Relaxed structures: Zr2FeSi2

Films of Zr2FeSi2 with (010) faces were cut to different thicknesses. Each has the bulk's composition, and bare surfaces. Indices refer to the conventional cell of the ordered crystal (C2/m). The in-plane lattice was held at the bulk's, and all atoms relaxed.

Zr2FeSi2 (C2/m), relaxed in SG4 (VASP):
{"group": "C2/m", "cell": {"a": 9.815, "b": 3.873, "c": 9.407, "beta": 118.52}, "sites": [["Fe", "4i", 0.2229, 0.5, 0.8754], ["Si", "4i", 0.0113, 0.5, 0.3752], ["Si", "4i", 0.1477, 0.5, 0.072], ["Zr", "4i", 0.0003, 0, 0.8274], ["Zr", "4i", 0.1867, 0, 0.6016]]}

The (010) surface of Zr2FeSi2 (C2/m), 3.9 Å film, relaxed in r2SCAN (our DFT code):
20
Lattice="9.4655 -0.0036 0 -4.7236 8.6612 0 0 0 14.9359" pbc="T T F"
Si -0.122 1.305 6.207
Si 4.864 7.353 6.207
Si 3.512 0.143 6.422
Si 1.23 8.515 6.422
Zr -0.847 4.241 6.747
Zr 5.589 4.416 6.747
Fe 7.139 1.903 6.757
Zr 2.176 2.685 6.773
Zr 2.566 5.972 6.773
Fe -2.398 6.755 6.757
Zr 7.951 0.086 8.189
Zr 4.928 1.642 8.163
Fe -0.036 2.424 8.179
Fe 4.778 6.233 8.179
Zr -0.186 7.016 8.163
Zr -3.209 8.572 8.189
Si 3.592 4.184 8.514
Si 1.15 4.473 8.514
Si 7.226 3.022 8.728
Si -2.484 5.636 8.728

The (010) surface of Zr2FeSi2 (C2/m), 3.9 Å film, relaxed in PBEsol (our DFT code):
20
Lattice="9.4044 0.0003 0 -4.6897 8.6208 0 0 0 14.9359" pbc="T T F"
Si -0.104 1.29 6.2
Si 4.819 7.331 6.2
Si 3.475 0.138 6.38
Si 1.24 8.483 6.38
Fe 7.091 1.903 6.759
Zr 2.173 2.678 6.805
Zr -0.833 4.232 6.765
Zr 5.548 4.389 6.765
Zr 2.542 5.943 6.805
Fe -2.376 6.718 6.759
Zr 4.887 1.633 8.131
Zr -0.172 6.989 8.131
Zr 7.893 0.078 8.171
Fe -0.031 2.408 8.177
Fe 4.746 6.213 8.177
Zr -3.178 8.543 8.171
Si 3.585 4.172 8.556
Si 1.13 4.449 8.556
Si 7.164 3.02 8.736
Si -2.449 5.601 8.736

The (010) surface of Zr2FeSi2 (C2/m), 3.9 Å film, relaxed in SG4 (VASP):
20
Lattice="9.4061 0.0014 0 -4.6895 8.6224 0 0 0 14.9359" pbc="T T F"
Si -0.099 1.286 6.212
Si 4.816 7.338 6.212
Si 3.478 0.138 6.387
Si 1.238 8.485 6.387
Fe 7.093 1.909 6.744
Fe -2.376 6.715 6.744
Zr 2.176 2.677 6.8
Zr -0.826 4.228 6.755
Zr 5.543 4.396 6.755
Zr 2.54 5.946 6.8
Zr 4.885 1.635 8.136
Zr -0.169 6.989 8.136
Zr 7.887 0.084 8.181
Fe -0.032 2.404 8.192
Fe 4.748 6.22 8.192
Zr -3.171 8.539 8.181
Si 3.583 4.174 8.549
Si 1.134 4.45 8.549
Si 7.16 3.027 8.724
Si -2.444 5.597 8.724

The (010) surface of Zr2FeSi2 (C2/m), 5.8 Å film, spin-polarized, relaxed in PBEsol (our DFT code):
30
Lattice="9.4044 0.0003 0 -4.6897 8.6208 0 0 0 16.8718" pbc="T T F"
Si -0.074 1.282 6.417
Si 4.789 7.339 6.417
Si 3.511 0.066 6.525
Fe 7.107 1.915 6.507
Fe -2.393 6.706 6.507
Si 1.204 8.555 6.525
Zr -0.742 4.168 6.592
Zr 5.457 4.453 6.592
Zr 2.245 2.68 6.671
Zr 2.469 5.941 6.671
Zr 7.799 0.041 8.436
Zr 4.722 1.637 8.436
Fe -0.143 2.436 8.436
Si 6.998 3.028 8.436
Si 3.571 4.184 8.436
Si 1.144 4.437 8.436
Si -2.284 5.593 8.436
Fe 4.858 6.185 8.436
Zr -0.007 6.984 8.436
Zr -3.084 8.58 8.436
Zr 2.245 2.68 10.201
Zr 2.469 5.941 10.201
Si 3.511 0.066 10.347
Zr -0.742 4.168 10.28
Zr 5.457 4.453 10.28
Si 1.204 8.555 10.347
Fe 7.107 1.915 10.365
Fe -2.393 6.706 10.365
Si -0.074 1.282 10.455
Si 4.789 7.339 10.455

The (010) surface of Zr2FeSi2 (C2/m), 7.7 Å film, spin-polarized, relaxed in r2SCAN (our DFT code):
40
Lattice="9.4655 -0.0036 0 -4.7236 8.6612 0 0 0 18.8077" pbc="T T F"
Si -0.063 1.313 6.312
Si 4.805 7.345 6.312
Fe 7.068 1.896 6.394
Fe -2.326 6.761 6.394
Si 3.573 0.148 6.474
Si 1.169 8.509 6.474
Zr -0.761 4.173 6.562
Zr 5.503 4.485 6.562
Zr 2.262 2.682 6.687
Zr 2.479 5.976 6.687
Zr 7.823 0.039 8.37
Zr 4.8 1.65 8.418
Fe -0.083 2.42 8.379
Si 7.102 3.065 8.443
Si -2.36 5.592 8.443
Fe 4.825 6.238 8.379
Zr -0.058 7.008 8.418
Zr -3.081 8.618 8.37
Si 3.592 4.205 8.472
Si 1.15 4.453 8.472
Si 3.511 0.122 10.336
Si 1.23 8.536 10.336
Si 0.002 1.262 10.365
Fe 7.187 1.907 10.429
Zr 2.304 2.677 10.389
Zr -0.719 4.288 10.438
Zr 5.461 4.37 10.438
Zr 2.438 5.98 10.389
Fe -2.445 6.75 10.429
Si 4.74 7.396 10.365
Zr 4.841 1.646 12.121
Zr -0.099 7.012 12.121
Zr 7.865 0.154 12.246
Zr -3.123 8.503 12.246
Si 3.531 4.179 12.334
Si 1.211 4.479 12.334
Fe 0.035 2.431 12.413
Fe 4.706 6.227 12.413
Si 7.167 3.014 12.495
Si -2.425 5.643 12.495

The (010) surface of Zr2FeSi2 (C2/m), 7.7 Å film, spin-polarized, relaxed in PBEsol (our DFT code):
40
Lattice="9.4044 0.0003 0 -4.6897 8.6208 0 0 0 18.8077" pbc="T T F"
Si -0.1 1.285 6.379
Si 4.814 7.336 6.379
Si 3.519 0.061 6.485
Fe 7.078 1.946 6.518
Fe -2.363 6.675 6.518
Si 1.195 8.56 6.485
Zr -0.769 4.197 6.612
Zr 5.483 4.424 6.612
Zr 2.221 2.682 6.73
Zr 2.494 5.939 6.73
Zr 7.783 0.016 8.387
Zr 4.767 1.629 8.428
Fe -0.122 2.433 8.391
Fe 4.837 6.188 8.391
Zr -0.052 6.992 8.428
Zr -3.069 8.605 8.387
Si 7.042 3.038 8.492
Si 3.59 4.181 8.483
Si 1.125 4.44 8.483
Si -2.327 5.583 8.492
Si 3.47 0.13 10.325
Si 0.018 1.273 10.315
Si 4.697 7.348 10.315
Si 1.245 8.491 10.325
Fe 7.181 1.878 10.417
Zr 2.293 2.682 10.38
Zr -0.724 4.295 10.421
Zr 5.438 4.326 10.421
Zr 2.422 5.939 10.38
Fe -2.467 6.743 10.417
Zr 4.839 1.628 12.077
Zr -0.124 6.993 12.077
Zr 7.828 0.114 12.195
Zr -3.113 8.507 12.195
Fe -0.019 2.365 12.29
Si 3.54 4.249 12.322
Si 1.174 4.372 12.322
Fe 4.733 6.256 12.29
Si 7.159 3.026 12.428
Si -2.445 5.595 12.428
